Relaxed structures: Im-3m W(110) on R-3c LaAlO3(10-14)

6 cells of W(110) on 1 of LaAlO3(10-14), with [1-1-1] along [1-210]; the film is strained by −2.2% and −2.3% in the plane and +1.9% along its normal. The learned potential PET-MAD placed the film on the substrate, for up to three pairs of terminations. DFT then relaxed up to 6 Å on each side of the interface, with the rest of the substrate held and the rest of the film rigid, and the same atoms of each slab alone.

The interface (Al14La14O42W36), relaxed in r2SCAN+rVV10:
106
Lattice="5.3496 0 0 0 7.5583 0 0 0 44.8" pbc="T T F"
O 1.676 3.75 6.777
O 3.669 7.53 6.779
La 2.666 1.843 7.727
La 2.683 5.625 7.726
O 5.315 5.625 7.748
O 0.037 1.844 7.75
Al 0.211 3.741 7.868
Al 5.137 7.52 7.869
O 3.907 3.704 8.877
O 1.441 7.483 8.882
O 4.159 0.001 9.378
O 1.188 3.781 9.377
La 0.007 1.851 10.481
O 2.598 1.855 10.455
Al 2.676 3.744 10.46
O 2.753 5.633 10.455
La 5.341 5.63 10.481
Al 2.672 7.523 10.461
O 4.128 3.674 11.674
O 1.222 7.453 11.675
O 3.88 0.045 11.942
O 1.469 3.824 11.942
O 0.15 1.861 13.136
La 2.675 1.861 13.136
Al 0 3.75 13.136
La 2.675 5.64 13.136
O 5.199 5.64 13.136
Al 0 7.53 13.136
O 3.937 3.647 14.396
O 1.413 7.427 14.396
O 4.087 0.081 14.546
O 1.262 3.861 14.546
La 0 1.868 15.806
O 2.524 1.868 15.806
Al 2.675 3.758 15.806
La 0 5.647 15.806
O 2.825 5.647 15.806
Al 2.675 7.537 15.806
O 4.087 3.655 17.065
O 1.262 7.434 17.065
O 3.937 0.089 17.215
O 1.413 3.868 17.215
O 0.15 1.875 18.475
La 2.675 1.875 18.475
Al 0 3.765 18.475
La 2.675 5.654 18.475
O 5.199 5.654 18.475
Al 0 7.544 18.475
O 3.914 3.685 19.712
O 1.438 7.453 19.708
O 4.116 0.072 19.928
O 1.233 3.857 19.93
La 0.002 1.89 21.146
O 2.564 1.884 21.12
Al 2.682 3.77 21.15
La 5.343 5.663 21.144
Al 2.665 7.553 21.145
O 2.78 5.661 21.151
O 1.232 7.508 22.347
O 4.11 3.692 22.355
O 3.877 0.074 22.664
O 1.471 3.828 22.678
O 5.263 5.662 23.678
O 0.099 1.898 23.762
La 2.647 1.893 23.828
Al 5.287 3.775 23.784
La 2.677 5.671 23.838
Al 0.049 7.551 23.761
O 3.913 3.759 25.031
O 1.438 7.519 25.002
W 2.676 7.521 26.739
W 4.447 4.962 26.775
W 5.324 7.483 26.764
W 0.866 2.5 26.901
W 3.508 2.498 26.866
W 1.744 4.955 26.98
W 1.761 1.198 29.067
W 4.431 1.19 29.069
W 2.659 3.729 29.104
W 5.32 3.723 29.101
W 0.87 6.256 29.069
W 3.562 6.259 29.076
W 0.871 2.461 31.366
W 3.549 2.462 31.37
W 1.759 4.985 31.371
W 4.432 4.99 31.366
W 2.654 7.503 31.357
W 5.331 7.506 31.361
W 1.761 1.204 33.636
W 4.436 1.204 33.636
W 2.652 3.724 33.636
W 5.327 3.724 33.636
W 0.869 6.243 33.636
W 3.544 6.243 33.636
W 0.871 2.463 35.901
W 3.546 2.463 35.901
W 1.763 4.982 35.901
W 4.438 4.982 35.901
W 2.654 7.502 35.901
W 5.329 7.502 35.901
W 1.764 1.201 38.099
W 4.439 1.201 38.099
W 2.656 3.721 38.099
W 5.33 3.721 38.099
W 0.872 6.24 38.099
W 3.547 6.24 38.099

The strained slab of Im-3m W(110) alone (W36), relaxed in r2SCAN+rVV10:
36
Lattice="5.3496 0 0 0 7.5583 0 0 0 25.6" pbc="T T F"
W 0.862 2.445 7.158
W 3.537 2.445 7.158
W 1.754 4.965 7.157
W 4.428 4.965 7.158
W 2.645 7.484 7.157
W 5.32 7.484 7.157
W 1.753 1.186 9.375
W 4.428 1.186 9.375
W 2.645 3.705 9.376
W 5.319 3.705 9.376
W 0.861 6.225 9.375
W 3.536 6.225 9.375
W 0.861 2.446 11.666
W 3.536 2.446 11.666
W 1.752 4.966 11.666
W 4.427 4.965 11.666
W 2.644 7.485 11.666
W 5.319 7.485 11.666
W 1.752 1.187 13.939
W 4.427 1.187 13.939
W 2.644 3.706 13.939
W 5.318 3.706 13.939
W 0.86 6.226 13.939
W 3.535 6.226 13.939
W 0.862 2.445 16.204
W 3.537 2.445 16.204
W 1.754 4.964 16.204
W 4.429 4.964 16.204
W 2.646 7.484 16.204
W 5.32 7.484 16.204
W 1.755 1.183 18.402
W 4.43 1.183 18.402
W 2.647 3.703 18.402
W 5.322 3.703 18.402
W 0.864 6.222 18.402
W 3.538 6.222 18.402

The interface (Al14La14O42W36), relaxed in r2SCAN+rVV10:
106
Lattice="5.3496 0 0 0 7.5583 0 0 0 44.8" pbc="T T F"
O 4.331 3.742 6.786
O 4.316 7.544 6.83
O 2.484 1.871 7.694
La 5.292 1.87 7.787
O 2.603 5.635 7.753
La 5.268 5.641 7.751
Al 2.841 3.738 7.876
Al 2.821 7.549 7.898
O 1.249 7.492 8.975
O 1.307 3.794 9.052
O 3.935 3.668 9.302
O 3.873 0.053 9.369
O 0.126 1.863 10.511
La 2.646 1.879 10.537
Al 5.344 3.751 10.492
La 2.647 5.626 10.49
O 5.26 5.645 10.473
Al 0.007 7.535 10.491
O 1.434 7.44 11.733
O 4.011 3.67 11.847
O 1.331 3.849 11.836
O 4.123 0.06 11.954
La 0 1.868 13.167
O 2.524 1.868 13.167
Al 2.675 3.758 13.167
La 0 5.647 13.167
O 2.825 5.647 13.167
Al 2.675 7.537 13.167
O 4.087 3.655 14.427
O 1.262 7.434 14.427
O 3.937 0.089 14.577
O 1.413 3.868 14.577
O 0.15 1.875 15.837
La 2.675 1.875 15.837
Al 0 3.765 15.837
La 2.675 5.654 15.837
O 5.199 5.654 15.837
Al 0 7.544 15.837
O 3.937 3.662 17.097
O 1.413 7.441 17.097
O 4.087 0.096 17.247
O 1.262 3.875 17.247
La 0 1.882 18.507
O 2.524 1.882 18.507
Al 2.675 3.772 18.507
La 0 5.662 18.507
O 2.825 5.662 18.507
Al 2.675 7.551 18.507
O 4.099 3.682 19.752
O 1.314 7.453 19.828
O 3.978 0.09 19.871
O 1.429 3.875 19.939
O 0.142 1.888 21.147
Al 5.335 -0.001 21.178
La 2.67 1.876 21.167
Al 0 3.777 21.173
La 2.674 5.679 21.188
O 5.239 5.665 21.172
O 3.92 3.674 22.395
O 3.998 0.1 22.484
O 1.294 7.504 22.598
O 1.224 3.836 22.663
O 2.764 5.674 23.717
Al 2.732 0.001 23.843
O 2.553 1.88 23.827
La 5.346 1.899 23.816
Al 2.716 3.779 23.804
La 5.332 5.694 23.864
O 4.166 3.777 25.021
O 4.123 0.036 25.103
W 0.22 3.797 26.73
W 1.959 1.239 26.806
W 2.857 3.771 26.767
W 3.74 6.345 26.847
W 4.711 1.198 26.899
W 1.111 6.286 26.919
W 1.111 2.517 29.051
W 3.779 2.527 29.052
W 1.989 5.022 29.068
W 4.659 5.011 29.065
W 0.207 7.553 29.09
W 2.891 7.551 29.085
W 0.212 3.771 31.345
W 1.992 1.256 31.355
W 4.667 1.25 31.358
W 2.89 3.769 31.351
W 1.109 6.287 31.36
W 3.782 6.287 31.352
W 1.106 2.509 33.625
W 3.781 2.509 33.625
W 1.997 5.029 33.625
W 4.672 5.029 33.625
W 0.214 7.548 33.625
W 2.889 7.548 33.625
W 1.999 1.248 35.889
W 4.674 1.248 35.889
W 0.216 3.767 35.889
W 2.891 3.767 35.889
W 1.108 6.287 35.889
W 3.783 6.287 35.889
W 1.109 2.506 38.088
W 3.784 2.506 38.088
W 2.001 5.025 38.088
W 4.675 5.025 38.088
W 0.217 7.545 38.088
W 2.892 7.545 38.088

The interface (Al14La14O42W36), relaxed in r2SCAN+rVV10:
106
Lattice="5.3496 0 0 0 7.5583 0 0 0 44.8" pbc="T T F"
O 3.652 3.746 6.769
O 1.693 7.523 6.767
O 0.055 1.879 7.73
La 2.665 1.887 7.734
La 2.684 5.663 7.734
O 5.296 5.656 7.732
Al 5.129 3.759 7.854
Al 0.22 7.539 7.854
O 3.93 0.034 8.912
O 1.417 3.813 8.917
O 4.14 3.696 9.344
O 1.208 7.476 9.343
La 0.002 1.863 10.482
O 2.571 1.865 10.46
Al 2.689 3.753 10.466
O 2.78 5.645 10.459
La 5.347 5.641 10.483
Al 2.66 7.532 10.465
O 4.055 0.058 11.756
O 1.296 3.838 11.758
O 3.959 3.661 11.866
O 1.392 7.439 11.867
O 0.15 1.861 13.141
La 2.675 1.861 13.141
Al 0 3.75 13.141
La 2.675 5.64 13.141
O 5.199 5.64 13.141
Al 0 7.53 13.141
O 3.937 3.647 14.401
O 1.413 7.427 14.401
O 4.087 0.081 14.551
O 1.262 3.861 14.551
La 0 1.868 15.81
O 2.524 1.868 15.81
Al 2.675 3.758 15.81
La 0 5.647 15.81
O 2.825 5.647 15.81
Al 2.675 7.537 15.81
O 4.087 3.655 17.07
O 1.262 7.434 17.07
O 3.937 0.089 17.22
O 1.413 3.868 17.22
O 0.15 1.875 18.48
La 2.675 1.875 18.48
Al 0 3.765 18.48
La 2.675 5.654 18.48
O 5.199 5.654 18.48
Al 0 7.544 18.48
O 4.015 0.095 19.812
O 4.019 3.662 19.837
O 1.333 3.862 19.815
O 1.332 7.449 19.833
La 5.349 1.883 21.15
O 2.809 5.651 21.119
Al 2.699 7.541 21.149
O 2.545 1.873 21.156
Al 2.649 3.768 21.154
La 0.001 5.656 21.152
O 4.068 0.047 22.41
O 1.281 3.869 22.414
O 3.919 3.695 22.631
O 1.423 7.441 22.613
O 0.108 1.876 23.685
La 2.669 1.867 23.835
Al 0.068 3.766 23.796
La 2.704 5.645 23.831
O 5.227 5.64 23.776
Al 5.292 7.546 23.774
O 3.915 0.033 25.03
O 1.43 3.792 25.056
W 2.653 0.035 26.746
W 0.007 0.075 26.772
W 0.884 2.596 26.784
W 1.822 5.063 26.877
W 4.466 5.058 26.909
W 3.587 2.606 26.984
W 1.768 1.302 29.084
W 4.459 1.304 29.076
W 0.01 3.837 29.108
W 2.672 3.832 29.113
W 0.898 6.371 29.079
W 3.569 6.362 29.075
W 2.676 0.058 31.365
W 5.348 0.055 31.369
W 0.897 2.571 31.374
W 3.57 2.576 31.379
W 1.78 5.099 31.378
W 4.458 5.101 31.375
W 1.785 1.318 33.645
W 4.46 1.318 33.645
W 0.002 3.837 33.645
W 2.677 3.837 33.645
W 0.893 6.357 33.645
W 3.568 6.357 33.645
W 0.004 0.057 35.91
W 2.679 0.057 35.91
W 0.895 2.576 35.91
W 3.57 2.576 35.91
W 1.787 5.096 35.91
W 4.462 5.096 35.91
W 1.788 1.315 38.108
W 4.463 1.315 38.108
W 0.005 3.834 38.108
W 2.68 3.834 38.108
W 0.897 6.353 38.108
W 3.571 6.353 38.108
